Relaxed structures: P63/mmc K3P(10-10) on I-42d CuGaSe2(103)

2 cells of K3P(10-10) on 2 of CuGaSe2(103), with [1-210] along [010]; the film is strained by +0.8% and −0.8% in the plane and +0.5% along its normal. The learned potential PET-MAD placed the film on the substrate, for up to three pairs of terminations. DFT then relaxed up to 6 Å on each side of the interface, with the rest of the substrate held and the rest of the film rigid, and the same atoms of each slab alone.

The interface (32 Cu, 32 Ga, 60 K, 20 P and 64 Se atoms), relaxed in r2SCAN+rVV10:
208
Lattice="5.5943 0 0 0 20.0888 0 0 0 64" pbc="T T F"
Se 3.852 9.321 7.419
Se 1.055 19.365 7.419
Cu 2.649 0.664 8.13
Se 4.085 5.571 8.058
Cu 5.447 10.708 8.13
Se 1.288 15.615 8.058
Cu 5.125 7.651 8.526
Cu 2.328 17.696 8.526
Ga 5.162 3.937 9.228
Ga 2.365 13.981 9.228
Se 4.246 1.71 9.327
Se 1.448 11.754 9.327
Ga 2.873 9.735 9.53
Ga 0.076 19.779 9.53
Se 1.408 7.808 9.96
Se 4.205 17.852 9.96
Cu 3.032 5.923 10.173
Cu 0.235 15.968 10.173
Se 1.428 4.074 10.731
Se 4.225 14.119 10.731
Cu 2.714 2.082 11.164
Cu 5.512 12.126 11.164
Se 1.384 0.133 11.543
Se 4.181 10.177 11.543
Ga 0.028 8.256 11.889
Ga 2.825 18.3 11.889
Se 4.163 6.341 12.27
Se 1.366 16.385 12.27
Ga 0 4.428 12.674
Ga 2.797 14.472 12.674
Se 4.196 2.483 13.047
Se 1.399 12.527 13.047
Cu 0 0.574 13.443
Cu 2.797 10.618 13.443
Se 1.42 8.691 13.827
Se 4.217 18.736 13.827
Cu 2.797 6.765 14.212
Cu 0 16.809 14.212
Se 1.399 4.856 14.608
Se 4.196 14.9 14.608
Ga 2.797 2.911 14.98
Ga 0 12.955 14.98
Se 1.377 0.984 15.364
Se 4.174 11.028 15.364
Ga 0 9.101 15.749
Ga 2.797 19.146 15.749
Se 4.196 7.157 16.121
Se 1.399 17.201 16.121
Cu 0 5.248 16.517
Cu 2.797 15.292 16.517
Se 4.217 3.321 16.902
Se 1.42 13.365 16.902
Cu 0 1.394 17.286
Cu 2.797 11.438 17.286
Se 1.399 9.53 17.682
Se 4.196 19.574 17.682
Ga 2.797 7.585 18.055
Ga 0 17.629 18.055
Se 1.377 5.658 18.439
Se 4.174 15.702 18.439
Ga 2.797 3.731 18.823
Ga 0 13.775 18.823
Se 1.399 1.786 19.196
Se 4.196 11.83 19.196
Cu 0 9.921 19.592
Cu 2.797 19.966 19.592
Se 4.217 7.995 19.976
Se 1.42 18.039 19.976
Cu 0 6.068 20.361
Cu 2.797 16.112 20.361
Se 4.196 4.159 20.757
Se 1.399 14.203 20.757
Ga 0 2.214 21.129
Ga 2.797 12.258 21.129
Se 4.174 0.287 21.514
Se 1.377 10.331 21.514
Ga 2.797 8.405 21.898
Ga 0 18.449 21.898
Se 1.399 6.46 22.27
Se 4.196 16.504 22.27
Cu 2.797 4.551 22.667
Cu 0 14.595 22.667
Se 1.42 2.624 23.051
Se 4.217 12.668 23.051
Cu 2.797 0.697 23.435
Cu 0 10.741 23.435
Se 4.196 8.832 23.831
Se 1.399 18.877 23.831
Ga 0 6.888 24.204
Ga 2.797 16.932 24.204
Se 4.174 4.961 24.588
Se 1.377 15.005 24.588
Ga 0 3.034 24.973
Ga 2.797 13.078 24.973
Se 4.196 1.089 25.345
Se 1.399 11.133 25.345
Cu 2.797 9.225 25.741
Cu 0 19.269 25.741
Se 4.2 17.345 26.142
Se 1.411 7.289 26.163
Cu 0.096 15.483 26.582
Cu 2.925 5.447 26.666
Se 4.268 13.537 26.781
Se 1.382 3.521 26.91
Ga 2.737 1.531 27.174
Ga 0.031 11.562 27.231
Se 4.202 9.664 27.716
Se 1.295 19.716 27.67
Ga 2.745 17.795 28.039
Ga 0.061 7.69 28.174
Se 1.396 15.804 28.59
Se 4.198 5.799 28.705
Cu 0.031 3.797 28.925
Cu 3.099 14.097 28.853
Se 3.945 1.938 29.206
Se 1.351 12.163 29.162
Cu 0.022 0.166 29.684
Cu 3.012 10.336 29.751
Se 1.644 8.266 29.934
Se 4.194 18.194 29.911
Ga 4.556 12.558 29.951
Ga 4.623 15.647 29.961
Ga 1.602 2.097 30.118
Se 1.233 4.348 30.958
Ga 2.772 6.324 30.958
K 1.483 17.614 31.441
Se 4.11 11.171 31.812
K 2.055 13.681 31.934
Se 0.947 0.676 31.957
K 4.118 3.291 32.105
K 5.467 8.351 32.409
Se 5.021 15.447 32.48
P 3.144 6.257 33.224
K 3.803 19.377 33.242
P 3.215 15.958 33.83
K 2.734 9.455 33.963
K 1.219 2.933 34.263
K 5.121 12.895 34.478
K 0.455 17.023 35.219
K 0.254 6.755 35.285
P 0.234 0.262 35.581
P 0.067 9.978 35.644
K 3.047 0.18 36.91
K 3.111 5.251 36.853
K 3.072 15.217 36.936
K 2.914 10.416 37.07
K 0.242 2.029 38.585
P 0.244 5.345 38.601
K 0.243 8.662 38.585
K 0.242 12.073 38.585
P 0.244 15.39 38.601
K 0.243 18.706 38.585
P 3.038 0.323 40.208
K 3.039 3.636 40.223
K 3.041 7.054 40.224
P 3.038 10.367 40.208
K 3.039 13.68 40.223
K 3.041 17.099 40.224
K 0.242 0.323 41.854
K 0.243 5.345 41.863
K 0.242 10.367 41.854
K 0.243 15.389 41.863
K 3.039 2.029 43.494
P 3.042 5.345 43.51
K 3.04 8.662 43.494
K 3.039 12.073 43.494
P 3.042 15.39 43.51
K 3.04 18.706 43.494
P 0.241 0.323 45.117
K 0.242 3.636 45.132
K 0.244 7.054 45.133
P 0.241 10.367 45.117
K 0.242 13.68 45.132
K 0.244 17.099 45.133
K 3.039 0.323 46.763
K 3.041 5.345 46.772
K 3.039 10.367 46.763
K 3.041 15.389 46.772
K 0.242 2.029 48.403
P 0.244 5.345 48.419
K 0.243 8.662 48.403
K 0.242 12.073 48.403
P 0.244 15.39 48.419
K 0.243 18.706 48.403
P 3.038 0.323 50.026
K 3.039 3.636 50.041
K 3.041 7.054 50.042
P 3.038 10.367 50.026
K 3.039 13.68 50.041
K 3.041 17.099 50.042
K 0.241 0.315 51.6
K 0.241 10.359 51.6
K 0.24 5.344 51.777
K 0.24 15.388 51.777
K 3.03 2.035 53.27
K 3.037 8.649 53.274
K 3.03 12.08 53.27
K 3.037 18.693 53.274
P 3.035 5.341 53.451
P 3.035 15.386 53.451
P 0.231 0.319 54.812
P 0.231 10.363 54.812
K 0.233 3.582 55.062
K 0.244 7.107 55.075
K 0.233 13.626 55.062
K 0.244 17.152 55.075
K 3.043 0.327 56.594
K 3.043 10.371 56.594

The strained slab of P63/mmc K3P(10-10) alone (60 K and 20 P atoms), relaxed in r2SCAN+rVV10:
80
Lattice="5.5943 0 0 0 20.0888 0 0 0 38.4" pbc="T T F"
K 0.198 5.306 6.92
K 0.204 15.359 6.921
K 2.981 2.055 8.443
K 2.982 8.574 8.433
K 3 12.098 8.433
K 3.001 18.613 8.447
P 2.981 5.311 8.698
P 2.988 15.352 8.702
P 0.192 10.338 10.044
P 0.191 0.292 10.062
K 0.183 3.601 10.243
K 0.182 7.041 10.243
K 0.193 13.639 10.228
K 0.198 17.077 10.256
K 2.989 0.288 11.733
K 2.984 10.335 11.728
K 2.991 5.305 11.904
K 3 15.337 11.905
K 0.194 2.005 13.47
P 0.197 5.321 13.486
K 0.195 8.637 13.47
K 0.194 12.049 13.47
P 0.197 15.365 13.486
K 0.195 18.681 13.47
P 2.99 0.298 15.093
K 2.991 3.612 15.108
K 2.994 7.03 15.11
P 2.99 10.343 15.093
K 2.991 13.656 15.108
K 2.994 17.074 15.11
K 0.194 0.299 16.74
K 0.196 5.321 16.749
K 0.194 10.343 16.74
K 0.196 15.365 16.749
K 2.992 2.005 18.38
P 2.994 5.321 18.395
K 2.992 8.637 18.379
K 2.992 12.049 18.38
P 2.994 15.365 18.395
K 2.992 18.681 18.379
P 0.193 0.298 20.003
K 0.194 3.612 20.018
K 0.197 7.03 20.019
P 0.193 10.343 20.003
K 0.194 13.656 20.018
K 0.197 17.074 20.019
K 2.992 0.299 21.649
K 2.992 10.343 21.649
K 2.993 5.321 21.658
K 2.993 15.365 21.658
K 0.194 2.005 23.289
P 0.197 5.321 23.304
K 0.195 8.637 23.288
K 0.194 12.049 23.289
P 0.197 15.365 23.304
K 0.195 18.681 23.288
P 2.99 0.298 24.912
K 2.991 3.612 24.927
K 2.994 7.03 24.928
P 2.99 10.343 24.912
K 2.991 13.656 24.927
K 2.994 17.074 24.928
K 0.194 0.29 26.486
K 0.194 10.335 26.486
K 0.192 5.319 26.662
K 0.192 15.364 26.662
K 2.983 2.011 28.156
K 2.989 8.624 28.16
K 2.983 12.055 28.156
K 2.989 18.669 28.16
P 2.987 5.317 28.337
P 2.987 15.361 28.337
P 0.183 0.294 29.697
P 0.183 10.339 29.697
K 0.186 3.557 29.948
K 0.186 13.602 29.948
K 0.196 7.083 29.96
K 0.196 17.127 29.96
K 2.995 0.302 31.48
K 2.995 10.347 31.48

The interface (32 Cu, 32 Ga, 60 K, 20 P and 64 Se atoms), relaxed in r2SCAN+rVV10:
208
Lattice="5.5943 0 0 0 20.0888 0 0 0 64" pbc="T T F"
Se 4.053 0.865 7.273
Se 1.255 10.91 7.273
Se 1.378 7.05 8.116
Se 4.175 17.095 8.116
Ga 2.309 9.265 8.364
Ga 5.106 19.309 8.364
Se 1.384 3.21 9.025
Se 4.181 13.255 9.025
Cu 2.961 1.285 9.327
Ga 2.435 5.297 9.281
Cu 0.164 11.33 9.327
Ga 5.233 15.341 9.281
Se 4.207 9.44 9.84
Se 1.41 19.485 9.84
Cu 0.094 7.519 10.112
Cu 2.891 17.563 10.112
Se 4.308 5.599 10.686
Se 1.51 15.644 10.686
Ga 0.019 3.526 10.981
Ga 2.817 13.57 10.981
Se 4.153 1.66 11.395
Se 1.356 11.704 11.395
Ga 2.824 9.808 11.786
Ga 0.027 19.852 11.786
Se 1.391 7.875 12.132
Se 4.189 17.919 12.132
Cu 2.785 5.951 12.52
Cu 5.582 15.996 12.52
Se 1.42 4.018 12.933
Se 4.217 14.062 12.933
Cu 2.797 2.091 13.317
Cu 0 12.135 13.317
Se 1.399 0.182 13.713
Se 4.196 10.226 13.713
Ga 0 8.282 14.086
Ga 2.797 18.326 14.086
Se 4.174 6.355 14.47
Se 1.377 16.399 14.47
Ga 0 4.428 14.854
Ga 2.797 14.472 14.854
Se 4.196 2.483 15.227
Se 1.399 12.527 15.227
Cu 0 0.574 15.623
Cu 2.797 10.618 15.623
Se 1.42 8.691 16.007
Se 4.217 18.736 16.007
Cu 2.797 6.765 16.392
Cu 0 16.809 16.392
Se 1.399 4.856 16.788
Se 4.196 14.9 16.788
Ga 2.797 2.911 17.16
Ga 0 12.955 17.16
Se 1.377 0.984 17.544
Se 4.174 11.028 17.544
Ga 0 9.101 17.929
Ga 2.797 19.146 17.929
Se 4.196 7.157 18.301
Se 1.399 17.201 18.301
Cu 0 5.248 18.698
Cu 2.797 15.292 18.698
Se 4.217 3.321 19.082
Se 1.42 13.365 19.082
Cu 0 1.394 19.466
Cu 2.797 11.438 19.466
Se 1.399 9.53 19.862
Se 4.196 19.574 19.862
Ga 2.797 7.585 20.235
Ga 0 17.629 20.235
Se 1.377 5.658 20.619
Se 4.174 15.702 20.619
Ga 2.797 3.731 21.003
Ga 0 13.775 21.003
Se 1.399 1.786 21.376
Se 4.196 11.83 21.376
Cu 0 9.921 21.772
Cu 2.797 19.966 21.772
Se 4.217 7.995 22.156
Se 1.42 18.039 22.156
Cu 0 6.068 22.541
Cu 2.797 16.112 22.541
Se 4.196 4.159 22.937
Se 1.399 14.203 22.937
Ga 0 2.214 23.309
Ga 2.797 12.258 23.309
Se 4.174 0.287 23.694
Se 1.377 10.331 23.694
Ga 2.797 8.405 24.078
Ga 0 18.449 24.078
Se 1.399 6.46 24.45
Se 4.196 16.504 24.45
Cu 2.797 4.551 24.847
Cu 0 14.595 24.847
Se 1.42 2.624 25.231
Se 4.217 12.668 25.231
Cu 2.797 0.697 25.615
Cu 0 10.741 25.615
Se 4.196 8.832 26.011
Se 1.399 18.877 26.011
Ga 0.031 6.889 26.363
Ga 2.888 16.973 26.463
Se 4.145 4.966 26.751
Se 1.337 15.064 26.8
Ga 5.554 3.047 27.09
Ga 2.728 13.137 27.081
Se 4.213 1.069 27.535
Se 1.376 11.138 27.549
Cu 5.594 19.138 27.955
Cu 2.876 9.15 28.111
Se 1.321 7.284 28.365
Se 4.139 17.316 28.421
Cu 2.985 5.418 28.848
Cu 0.13 15.556 28.827
Se 1.389 3.551 29.02
Se 4.094 13.649 29.045
Ga 4.446 7.4 29.076
Ga 2.794 1.532 29.482
Ga 5.431 11.661 29.524
Se 1.533 19.555 29.84
Cu 0.183 1.42 29.933
Cu 2.256 11.119 29.942
Se 4.146 9.746 30.234
Cu 2.032 13.814 30.237
Cu 5.076 3.895 30.419
Se 4.085 5.928 30.997
Se 0.864 15.763 31.14
K 4.415 18.799 31.153
Se 4.044 2 31.487
Se 0.976 12.169 31.638
K 1.295 7.846 31.652
Ga 1.712 17.696 32.101
K 3.909 14.258 32.736
K 1.34 1.448 33.077
K 3.529 10.901 33.366
K 3.219 4.481 33.753
P 2.536 18.396 33.962
P 3.056 7.879 34.266
K 0.249 16.082 34.995
K 0.207 6.269 35.226
K 0.267 9.65 35.462
P 5.42 12.956 35.511
K 5.238 19.865 35.482
P 0.067 3.002 35.624
K 2.677 12.97 36.901
K 2.827 2.937 37.053
K 2.739 17.905 37.156
K 2.865 7.892 37.265
K 5.584 1.344 38.731
K 5.583 4.756 38.732
P 5.585 8.072 38.747
K 5.584 11.389 38.731
K 5.583 14.8 38.732
P 5.585 18.117 38.747
P 2.785 3.05 40.355
K 2.785 6.363 40.37
K 2.788 9.781 40.371
P 2.785 13.094 40.355
K 2.785 16.407 40.37
K 2.788 19.826 40.371
K 5.583 3.05 42.001
K 5.584 8.072 42.01
K 5.583 13.094 42.001
K 5.584 18.116 42.01
K 2.787 1.344 43.641
K 2.786 4.756 43.641
K 2.787 11.389 43.641
K 2.786 14.8 43.641
P 2.788 8.072 43.656
P 2.788 18.117 43.656
P 5.582 3.05 45.264
K 5.583 6.363 45.279
K 5.585 9.781 45.28
P 5.582 13.094 45.264
K 5.583 16.407 45.279
K 5.585 19.826 45.28
K 2.786 3.05 46.91
K 2.787 8.072 46.919
K 2.786 13.094 46.91
K 2.787 18.116 46.919
K 5.584 1.344 48.55
K 5.583 4.756 48.55
K 5.584 11.389 48.55
K 5.583 14.8 48.55
P 5.585 8.072 48.565
P 5.585 18.117 48.565
P 2.785 3.05 50.173
K 2.785 6.363 50.188
K 2.788 9.781 50.189
P 2.785 13.094 50.173
K 2.785 16.407 50.188
K 2.788 19.826 50.189
K 5.582 3.042 51.747
K 5.582 13.086 51.747
K 5.581 8.071 51.923
K 5.581 18.115 51.923
K 2.784 1.331 53.421
K 2.777 4.762 53.417
K 2.784 11.376 53.421
K 2.777 14.807 53.417
P 2.781 8.068 53.598
P 2.781 18.112 53.598
P 5.571 3.046 54.958
P 5.571 13.09 54.958
K 5.574 6.309 55.209
K 5.585 9.834 55.221
K 5.574 16.353 55.209
K 5.585 19.879 55.221
K 2.789 3.054 56.741
K 2.789 13.098 56.741
